Relaxed structures: amorphous Ge42Sb20Te38

A learned potential made each cell by melting and quenching, and DFT then relaxed it at 0 K.

A cell of the glass, with its volume free (Ge42Sb20Te38), relaxed in r2SCAN+rVV10:
100
Lattice="14.4472 0 0 0 14.4472 0 0 0 14.4472" pbc="T T T"
Te 2.731 10.843 0.042
Ge 6.259 9.998 0.266
Te 5.7 13.188 0.346
Sb 0.821 3.644 0.457
Ge 9.993 11.55 0.581
Te 12.291 2.039 0.839
Ge 5.132 4.893 1.026
Ge 11.875 9.99 1.03
Ge 9.856 14.077 1.113
Ge 10.547 4.122 1.316
Te 10.799 7.646 1.616
Ge 3.124 12.984 1.649
Te 14.318 13.076 1.682
Te 8.188 2.632 1.866
Ge 2.681 7.93 1.883
Te 4.211 2.412 1.985
Ge 4.786 9.217 2.177
Ge 7.67 13.293 2.173
Te 8.13 10.607 2.297
Ge 0.892 9.582 2.422
Ge 13.088 11.05 2.991
Sb 3.123 5.637 3.149
Sb 7.253 5.102 3.313
Te 13.048 4.627 3.419
Te 11.062 13.167 3.504
Sb 12.455 1.759 3.723
Te 4.374 11.448 3.677
Te 13.915 7.811 4.004
Te 0.909 2.016 4.129
Te 6.108 8.067 4.187
Sb 6.628 0.014 4.403
Ge 0.873 5.605 4.525
Ge 2.053 10.505 4.482
Sb 9.667 6.395 4.671
Sb 2.685 14.368 4.919
Te 10.188 9.586 5.125
Sb 5.739 3.534 5.199
Te 9.002 1.302 5.308
Ge 3.897 7.101 5.265
Ge 9.859 12.173 5.691
Ge 11.895 5.249 5.774
Te 0.809 12.465 5.786
Sb 7.211 12.265 6.173
Ge 2.47 8.901 6.324
Sb 14.156 8.981 6.734
Ge 5.037 5.538 6.756
Te 11.867 2.876 6.899
Ge 0.944 5.022 6.937
Sb 0.261 2.417 7.078
Te 3.432 1.613 7.161
Ge 6.422 9.318 7.206
Ge 13.445 6.458 7.426
Te 9.259 6.312 7.531
Sb 7.307 1.993 7.608
Te 11.597 12.827 7.576
Sb 10.496 8.956 7.877
Ge 6.67 6.931 7.997
Ge 7.525 13.772 8.396
Sb 3.144 4.937 8.526
Sb 3.958 9.392 8.525
Sb 3.47 12.286 8.506
Te 8.196 10.13 9.126
Te 9.089 3.179 9.436
Ge 9.888 13.592 9.442
Te 0.046 13.819 9.568
Sb 0.01 9.913 9.654
Sb 13.126 5.774 9.987
Ge 2.986 7.225 9.977
Sb 2.966 1.019 10.063
Te 5.623 13.136 10.148
Te 6.734 6.123 10.448
Te 5.161 2.933 10.505
Te 1.068 3.173 10.544
Ge 0.604 7.543 10.694
Ge 1.65 11.947 10.68
Ge 10.312 1.266 10.783
Te 11.142 7.549 10.986
Ge 12.284 9.95 11.212
Ge 10.631 11.862 11.161
Ge 13.07 0.876 11.345
Ge 7.607 8.587 11.487
Te 5.189 9.874 11.596
Ge 4.49 7.345 12.029
Te 8.335 0.297 12.442
Ge 6.53 2.155 12.594
Ge 0.552 1.848 12.849
Te 8.678 11.082 12.779
Te 11.934 13.385 12.907
Te 2.744 0.19 13.082
Te 9.582 4.724 13.235
Ge 0.309 7.677 13.173
Te 3.091 4.918 13.53
Ge 13.317 9.729 13.484
Sb 0.26 12.023 13.505
Te 13.395 5.451 13.73
Ge 9.515 7.518 13.665
Ge 2.68 7.629 13.876
Ge 4.908 1.198 14.229
Ge 7.19 3.926 14.162
Te 6.842 7.402 14.366

A cell of the glass, with its volume free (Ge42Sb20Te38), relaxed in r2SCAN+rVV10:
100
Lattice="14.4572 0 0 0 14.4572 0 0 0 14.4572" pbc="T T T"
Ge 3.064 0.893 0.119
Ge 9.748 10.631 0.111
Te 11.442 1.569 0.387
Ge 12.655 5.742 0.366
Ge 6.404 6.177 0.541
Te 7.558 2.11 0.732
Ge 4.278 9.497 1.067
Sb 6.483 12.932 1.07
Te 9.865 8.432 1.626
Sb 13.687 0.544 1.825
Ge 12.711 12.316 1.918
Sb 4.55 4.496 2
Te 10.052 12.459 1.976
Te 13.561 9.699 2.061
Te 2.408 8.202 2.491
Te 2.153 13.475 2.502
Ge 5.656 10.916 2.566
Sb 3.2 1.785 2.683
Te 9.637 4.297 2.856
Sb 13.421 6.244 2.922
Te 6.758 7.175 3.058
Sb 5.866 0.792 3.185
Te 13.756 3.262 3.266
Ge 7.548 9.71 3.751
Sb 4.077 6.532 4.03
Ge 11.307 3.007 4.437
Sb 10.901 6.542 4.355
Sb 3.83 11.417 4.471
Sb 0.174 9.991 4.699
Ge 10.833 10.325 4.748
Te 12.865 12.326 4.712
Te 10.045 0.676 4.825
Te 6.405 3.138 4.816
Ge 4.747 13.866 5.23
Ge 0.755 14.048 5.344
Te 1.736 4.757 5.44
Ge 7.505 11.978 5.396
Te 5.806 9.896 6.023
Te 12.59 8.582 6.136
Te 2.966 1.146 6.171
Ge 11.147 4.612 6.356
Sb 7.803 6.556 6.427
Ge 8.051 1.826 6.55
Ge 4.329 3.731 6.7
Te 13.66 1.383 6.839
Te 9.649 11.516 6.882
Ge 11.38 13.905 6.941
Te 1.716 12.035 7.066
Ge 8.852 4.231 7.306
Te 6.366 13.617 7.262
Te 5.227 6.341 7.677
Ge 0.909 5.331 7.817
Te 1.655 7.833 7.892
Ge 12.844 5.078 8.139
Te 8.765 8.236 8.355
Ge 3.348 0.634 8.813
Te 10.112 1.031 8.903
Te 5.409 2.353 8.981
Ge 0.246 12.553 9.143
Ge 14.241 0.507 9.235
Ge 4.105 12.716 9.225
Sb 11.792 7.289 9.334
Te 13.098 10.545 9.389
Ge 1.836 3.942 9.73
Ge 8.284 4.663 9.75
Te 5.011 9.784 9.93
Ge 6.062 5.815 10.142
Ge 0.782 8.949 10.091
Ge 1.709 1.544 10.44
Ge 7.749 0.341 10.502
Ge 12.181 0.972 10.516
Te 12.471 3.664 10.511
Ge 4.196 4.18 10.525
Te 9.621 11.866 10.536
Ge 13.853 7.113 11.08
Te 2.004 12.445 11.076
Sb 10.065 5.988 11.238
Ge 0.32 4.85 11.458
Ge 6.055 7.966 11.466
Ge 2.782 9.856 11.475
Te 8.29 2.763 11.604
Te 5.281 13.775 11.588
Sb 8.653 8.37 12.012
Sb 11.282 10.334 12.212
Sb 8.881 13.547 12.646
Ge 11.355 0.028 12.742
Sb 4.262 2.89 12.895
Te 2.726 6.97 13.016
Te 13.008 12.492 13.191
Ge 6.679 3.895 13.549
Te 13.281 7.924 13.514
Sb 0.494 1.086 13.713
Ge 5.063 7.856 13.771
Te 7.204 10.633 13.858
Sb 0.321 3.991 14.042
Sb 10.246 4.706 14.009
Ge 4.29 13.221 14.007
Ge 2.907 4.73 14.348
Ge 8.736 6.899 14.311
Te 2.606 11.156 14.406

A cell of the glass, with its volume free (Ge42Sb20Te38), relaxed in r2SCAN+rVV10:
100
Lattice="14.4824 0 0 0 14.4824 0 0 0 14.4824" pbc="T T T"
Sb 9.667 1.447 0.092
Ge 13.96 1.656 0.239
Sb 3.681 2.106 0.326
Ge 13.747 5.513 0.284
Te 4.594 6.493 0.478
Sb 5.361 14.186 0.451
Sb 6.835 10.451 0.588
Te 8.809 13.276 0.616
Ge 10.831 8.189 0.698
Sb 2.945 12.596 0.697
Sb 8.231 7.749 1.3
Te 12.537 3.48 1.483
Ge 3.64 8.571 1.778
Te 1.471 1.275 1.949
Sb 8.431 4.88 2.018
Ge 0.072 6.681 2.329
Sb 0.188 11.151 2.266
Sb 5.618 4.91 2.747
Ge 1.363 8.778 2.772
Ge 11.361 8.458 3.084
Te 9.927 1.393 3.247
Te 2.087 5.114 3.179
Ge 12.386 0.249 3.362
Te 5.704 1.263 3.522
Te 5.309 9.168 3.715
Te 12.484 6.247 3.89
Sb 8.852 8.932 3.881
Ge 12.733 10.316 3.915
Te 3.44 12.135 4.097
Te 11.12 12.414 4.19
Sb 0.844 13.225 4.335
Ge 0.299 3.115 4.468
Ge 5.901 6.795 4.681
Te 9.062 4.749 4.805
Te 7.267 12.603 5.111
Ge 7.951 0.868 5.165
Ge 4.737 3.242 5.195
Ge 1.377 8.644 5.24
Ge 4.895 13.978 5.456
Ge 1.957 6.276 5.557
Ge 8.172 7.05 5.735
Te 2.42 1.881 5.773
Te 13.182 1.036 5.86
Ge 13.67 9.47 6.056
Sb 3.058 10.307 6.597
Te 14.476 4.944 6.701
Te 4.302 6.273 6.731
Sb 0.492 11.72 6.794
Sb 10.827 2.488 6.931
Ge 11.761 12.561 6.924
Te 10.177 10.239 7.002
Te 6.121 2.587 7.403
Ge 12.038 8.359 7.754
Ge 7.819 12.67 7.77
Te 9.899 14.352 7.867
Ge 0.976 2.731 8.039
Ge 7.51 6.742 8.43
Sb 5.909 14.421 8.51
Te 6.178 9.659 8.574
Te 8.819 4.217 8.732
Ge 3.825 12.69 8.67
Te 2.011 0.105 9.209
Te 12.37 2.727 9.228
Te 2.42 8.874 9.249
Ge 8.634 10.584 9.311
Te 2.987 4.098 9.493
Sb 0.585 10.898 9.803
Ge 11.141 5.136 9.883
Ge 12.717 9.681 9.877
Te 9.506 7.837 9.951
Te 13.969 6.124 10.24
Te 11.38 11.919 10.408
Ge 3.561 1.741 10.609
Ge 5.994 1.264 10.817
Ge 5.061 9.766 11.048
Ge 4.322 12.237 11.127
Te 6.079 5.814 11.188
Ge 2.036 6.024 11.236
Te 9.667 1.089 11.56
Ge 7.719 3.073 11.555
Sb 13.077 13.92 11.585
Ge 13.074 8.053 11.79
Sb 0.143 2.361 12.247
Ge 4.193 7.491 12.196
Ge 0.319 12.029 12.221
Ge 8.277 7.01 12.313
Sb 8.459 13.036 12.266
Ge 5.875 13.784 12.303
Te 7.529 9.993 12.425
Te 10.289 4.866 12.584
Ge 2.485 13.075 12.623
Ge 2.452 1.085 12.679
Te 0.683 8.502 13.359
Ge 11.935 6.697 13.535
Te 1.466 4.528 13.589
Te 11.224 10.395 13.845
Ge 13.858 10.702 14.12
Sb 4.088 10.19 14.233
Te 7.065 2.635 14.279
Te 12.551 13.936 14.452

A cell of the glass, with its volume free (Ge42Sb20Te38), relaxed in r2SCAN+rVV10:
100
Lattice="14.4686 0 0 0 14.4686 0 0 0 14.4686" pbc="T T T"
Te 7.971 1.626 0.14
Ge 13.992 1.265 0.191
Sb 4.744 8.86 0.189
Te 12.082 12.186 0.179
Ge 9.725 6.529 0.383
Te 4.976 13.551 0.411
Ge 5.459 6.303 0.862
Sb 7.187 10.201 1.395
Ge 11.905 5.761 1.62
Sb 0.142 6.511 1.726
Ge 11.483 9.916 1.701
Sb 12.436 3.017 1.806
Ge 13.613 13.684 1.751
Ge 5.986 1.156 1.86
Ge 7.712 6.222 1.878
Te 1.037 11.897 1.865
Sb 9.491 13.655 1.9
Te 3.749 5.451 2.667
Te 3.342 9.201 2.656
Te 1.961 2.108 3.018
Ge 5.056 11.371 3.022
Ge 0.055 4.125 3.081
Sb 3.118 13.357 3.087
Te 8.058 3.982 3.162
Te 9.644 11.17 3.29
Ge 10.879 1.667 3.516
Te 7.365 8.245 3.504
Ge 4.623 2.886 3.574
Te 7.287 14.134 3.655
Te 10.851 7.06 3.795
Ge 12.867 0.194 3.949
Te 13.672 9.47 4.052
Ge 4.671 7.365 4.389
Ge 9.584 5.049 5.057
Sb 0.44 1.12 5.448
Ge 11.393 3.299 5.383
Te 13.601 4.773 5.515
Te 5.547 10.674 5.608
Ge 14.22 11.424 5.745
Te 11.904 12.871 5.722
Sb 1.941 13.049 5.729
Te 4.814 0.533 5.8
Ge 12.624 7.727 5.893
Te 2.34 7.57 5.97
Ge 2.859 10.236 6.3
Te 5.614 4.947 6.412
Te 8.13 1.871 6.756
Sb 7.97 6.494 6.771
Te 2.224 3.421 6.938
Ge 5.799 12.901 7.063
Sb 8.466 13.195 7.402
Ge 10.7 2.299 7.562
Ge 4.109 6.674 7.725
Te 14.281 9.806 7.812
Sb 11.284 9.768 7.942
Ge 3.528 1.35 7.953
Ge 11.665 14.386 8.063
Te 13.865 1.291 8.281
Te 8.219 10.265 8.322
Ge 3.533 10.238 8.718
Ge 2.603 5.137 8.882
Sb 2.055 13.775 8.915
Te 10.929 4.569 9.02
Ge 8.386 5.079 9.004
Ge 4.402 12.477 9.035
Ge 7.369 2.787 9.101
Sb 5.471 8.455 9.204
Ge 11.961 12.154 9.38
Ge 5.096 2.015 9.708
Te 0.292 6.135 9.727
Ge 8.186 13.618 10.031
Te 11.625 8.276 10.315
Ge 3.671 3.798 10.559
Sb 1.566 10.002 10.585
Ge 14.167 11.969 10.684
Te 8.969 1.531 10.773
Sb 13.569 3.11 10.886
Ge 5.925 12.927 10.874
Ge 8.858 9.806 10.991
Sb 7.623 6.57 11.165
Ge 2.369 0.336 11.35
Te 10.084 12.274 11.409
Ge 1.7 2.667 11.598
Ge 5.151 5.413 11.653
Te 3.717 7.65 11.653
Ge 12.636 10.231 12.024
Sb 4.955 0.65 12.063
Te 6.431 10.665 12.081
Ge 1.238 6.679 12.194
Te 12.585 0.869 12.462
Te 2.922 11.418 12.663
Te 9.058 4.873 12.91
Sb 0.763 13.288 12.86
Te 12.757 4.898 12.979
Te 14.424 8.66 13.425
Te 5.114 4.165 13.906
Ge 0.673 5.027 14.014
Sb 7.761 13.275 13.999
Te 9.601 9.047 14.11
Sb 1.889 2.665 14.24

A cell of the glass, with its volume free (Ge42Sb20Te38), relaxed in r2SCAN+rVV10:
100
Lattice="14.5773 0 0 0 14.5773 0 0 0 14.5773" pbc="T T T"
Ge 9.771 6.871 0.056
Te 13.298 4.574 0.434
Te 6.052 0.817 0.747
Sb 9.481 4.251 0.689
Ge 12.336 12.828 0.697
Sb 2.396 11.1 1.133
Te 6.643 4.613 1.19
Sb 12.102 1.705 1.333
Ge 2.636 8.424 1.498
Sb 6.376 10.168 1.503
Ge 8.41 8.291 1.643
Te 2.756 4.135 1.709
Ge 13.057 8.407 1.656
Ge 0.416 5.108 2.334
Te 10.34 14.077 2.254
Te 14.121 14.451 2.319
Ge 0.613 7.572 2.668
Ge 4.826 8.309 2.678
Ge 6.773 6.694 2.787
Sb 12.196 10.673 2.771
Te 11.324 6.879 3.038
Ge 4.197 1.042 3.259
Ge 10.027 9.16 3.285
Sb 6.9 12.391 3.257
Ge 12.104 2.618 3.905
Te 4.217 12.918 3.872
Te 6.753 1.766 4.084
Te 9.712 3.81 4.319
Ge 12.303 13.549 4.279
Te 14.163 4.067 4.588
Te 4.362 9.349 5.041
Ge 6.921 6.053 5.185
Sb 14.266 7.681 5.184
Ge 13.213 10.083 5.151
Te 2.609 1.891 5.296
Te 0.437 11.968 5.412
Ge 9.177 9.307 5.549
Sb 7.083 11.046 5.841
Ge 6.441 3.743 5.925
Te 9.226 13.152 5.891
Te 12.168 1.099 6
Te 3.1 5.599 5.969
Sb 11.246 5.56 6.16
Ge 8.922 6.966 6.272
Ge 7.701 0.761 6.449
Ge 5.107 7.217 6.387
Ge 11.279 9.85 6.733
Ge 3.185 13.994 6.693
Ge 8.706 3.056 6.786
Sb 4.19 3.311 7.359
Sb 1.366 8.076 7.492
Ge 1.03 10.751 7.685
Ge 10.448 11.84 7.823
Te 5.569 0.334 7.924
Ge 0.038 2.784 8.27
Sb 13.396 6.663 8.251
Te 3.481 11.569 8.341
Te 1.329 0.319 8.601
Sb 10.259 4.249 8.628
Te 5.706 8.424 8.627
Ge 11.301 8.341 8.704
Te 12.271 13.37 8.735
Sb 8.727 6.802 8.91
Te 6.46 4.677 9.283
Te 8.748 10.82 9.547
Ge 14.039 11.497 9.456
Te 1.602 4.431 9.844
Te 8.945 0.761 9.879
Te 12.798 2.216 10.173
Ge 7.05 13.368 10.202
Sb 4.419 6.373 10.417
Ge 12.453 9.826 10.409
Te 2.045 9.153 10.502
Ge 0.867 13.188 10.664
Te 12.778 5.877 10.947
Ge 2.925 2.313 10.978
Ge 3.033 11.747 11.04
Sb 10.851 11.751 11.411
Te 4.675 14.45 11.398
Ge 14.047 0.432 11.669
Sb 7.492 2.372 11.686
Ge 13.146 8.154 12.083
Te 5.567 10.121 12.058
Sb 9.737 4.131 12.295
Te 8.596 6.737 12.283
Ge 0.183 3.998 12.518
Te 4.404 4.015 12.616
Ge 0.891 8.622 12.723
Sb 5.282 7.455 13.019
Te 7.993 12.877 12.962
Te 11.858 14.547 13.086
Te 1.336 1.541 13.193
Ge 5.529 13.491 13.649
Ge 2.222 4.932 13.816
Te 0.366 10.995 13.781
Ge 2.671 7.366 13.877
Te 10.282 10.401 13.904
Sb 8.598 0.909 13.966
Ge 11.776 8.264 14.103
Ge 4.705 11.24 14.282

A cell of the glass, with its volume free (Ge42Sb20Te38), relaxed in r2SCAN+rVV10:
100
Lattice="14.4671 0 0 0 14.4671 0 0 0 14.4671" pbc="T T T"
Ge 2.187 0.276 0.007
Te 14.43 13.325 0.039
Te 12.752 4.657 0.185
Te 2.767 10.335 0.359
Sb 1.878 6.955 0.468
Ge 6.395 2.611 0.609
Ge 8.402 5.894 0.762
Te 13.043 8.228 0.77
Ge 5.764 12.978 0.905
Ge 13.678 0.994 1.449
Ge 6.133 6.777 1.398
Sb 9.126 9.697 1.442
Sb 0.921 4.345 1.583
Ge 6.49 9.215 1.713
Te 9.709 2.159 2.105
Sb 3.571 13.848 2.14
Te 13.457 10.563 2.377
Ge 11.479 4.117 2.581
Ge 3.241 11.278 2.786
Sb 7.523 12.595 2.832
Ge 9.561 5.729 2.942
Ge 7.199 2.714 3.034
Ge 1.904 7.729 3.088
Sb 11.801 14.435 3.183
Te 3.835 3.747 3.258
Ge 5.396 5.83 3.539
Ge 9.864 8.086 3.486
Ge 1.261 10.049 3.71
Sb 5.666 10.504 3.928
Ge 12.775 2.4 4.005
Te 14.353 6.288 4.053
Te 14.258 13.314 4.185
Ge 7.589 4.956 4.348
Te 6.72 0.39 4.419
Ge 3.955 0.662 4.647
Sb 12.175 8.962 4.62
Te 3.924 7.627 4.806
Te 10.552 11.229 5.139
Sb 0.781 2.101 5.204
Te 7.929 8.141 5.277
Sb 1.873 4.75 5.654
Te 11.064 3.503 5.795
Ge 9.536 1.178 5.889
Te 3.786 12.806 6.002
Te 0.611 9.953 6.251
Sb 13.135 12.194 6.596
Ge 7.734 4.761 6.804
Sb 3.604 2.378 7.181
Te 11.709 7.074 7.159
Ge 9.448 9.566 7.173
Te 7.539 2.27 7.458
Te 7.374 11.345 7.461
Te 11.087 0.055 7.885
Ge 12.163 2.469 8.006
Te 0.18 5.29 7.986
Te 5.689 5.906 7.985
Sb 0.4 2.154 8.115
Ge 9.631 5.733 8.085
Sb 0.515 13.68 8.348
Sb 3.363 14.173 8.437
Te 2.721 8.063 9.002
Ge 4.323 3.981 9.2
Te 11.446 10.87 9.255
Ge 10.706 3.909 9.442
Ge 6.436 9.55 9.355
Ge 2.338 5.509 9.487
Ge 8.979 12.405 9.459
Te 8.842 7.638 9.692
Te 6.486 14.182 9.756
Ge 11.658 7.81 9.921
Ge 0.084 7.992 10.099
Te 4.137 11.002 10.098
Sb 9.135 2.043 10.52
Te 11.831 5.359 11.217
Sb 11.585 12.945 11.188
Sb 0.02 13.174 11.185
Te 7.589 4.332 11.439
Te 8.04 10.649 11.357
Te 13.493 1.746 11.503
Sb 1.64 2.778 11.587
Ge 5.126 3.372 11.55
Ge 3.303 8.79 11.584
Ge 5.859 12.278 11.7
Ge 5.507 0.951 11.828
Te 1.161 5.71 11.835
Te 0.376 10.114 11.769
Te 5.403 7.062 12.017
Te 3.148 14.174 12.041
Ge 12.418 9.149 12.718
Ge 10.038 2.134 13.081
Te 11.457 11.473 13.593
Te 9.093 14.2 13.728
Te 9.283 7.861 13.782
Ge 6.6 0.382 14.005
Ge 12.388 2.062 13.987
Ge 4.429 3.723 13.988
Ge 8.355 3.719 14.032
Sb 5.446 10.576 14.109
Ge 2.135 2.77 14.233
Ge 4.401 6.19 14.266
